Relaxed point defects in La2CuSb4 (P-4m2)

Each is one defect in a periodic cell, named by the atoms that it adds and removes. Nearby atoms may have rearranged, and its site needn't be the most stable one. Unless it was free, the lattice is the bulk crystal's, which may come from another functional.

Al in place of one Cu atom (AlCu7La16Sb32), relaxed in r2SCAN+rVV10:
56
Lattice="-8.8236 -8.8236 0 0 8.8236 9.9214 -17.6472 17.6472 19.8429" pbc="T T T"
Sb -6.613 -4.407 1.305
Sb -2.221 0.002 1.419
La -4.415 -2.22 2.348
La -8.819 -6.573 2.42
Sb -6.615 -2.211 4.943
Sb -8.819 -4.387 4.975
Sb -4.408 4.414 4.962
La -11.067 0.003 7.505
La -6.597 4.422 7.577
Sb -8.819 2.228 8.506
Sb -4.41 6.62 8.62
Cu -17.643 0.002 9.923
Cu -13.231 4.414 9.923
Cu -8.819 4.39 9.921
Cu -4.383 8.826 9.926
Sb -15.437 4.411 11.226
Sb -11.025 4.417 11.227
Sb -11.033 8.826 11.231
Sb -6.606 8.826 11.23
La -17.643 2.21 12.246
La -8.819 6.619 12.246
La -13.239 2.225 12.269
La -13.223 6.603 12.269
Sb -19.856 6.623 14.903
Sb -15.429 6.623 14.903
Sb -11.023 6.613 14.864
Sb -17.643 8.825 14.915
Sb -13.253 8.826 14.871
Sb -8.82 8.825 14.853
Sb -15.429 11.03 14.903
Sb -11.023 11.04 14.864
Sb -6.615 11.04 14.864
Sb -13.232 13.237 14.884
Sb -8.819 13.215 14.897
La -19.85 8.826 17.522
La -15.436 8.826 17.522
La -15.421 13.23 17.498
La -11.042 13.246 17.498
Sb -17.643 11.039 18.537
Sb -13.234 11.032 18.541
Sb -13.228 15.444 18.541
Sb -8.819 15.436 18.537
Al -26.466 8.826 19.845
Cu -22.054 13.238 19.844
Cu -17.643 13.262 19.842
Cu -13.256 17.65 19.847
Sb -19.849 13.235 21.148
Sb -15.417 17.65 21.262
La -22.047 11.048 22.191
La -17.643 15.401 22.262
Sb -22.032 17.65 24.792
Sb -19.856 19.854 24.824
La -24.218 17.65 27.348
La -19.865 22.054 27.42
Sb -17.643 24.248 28.349
Sb -22.052 19.856 28.463
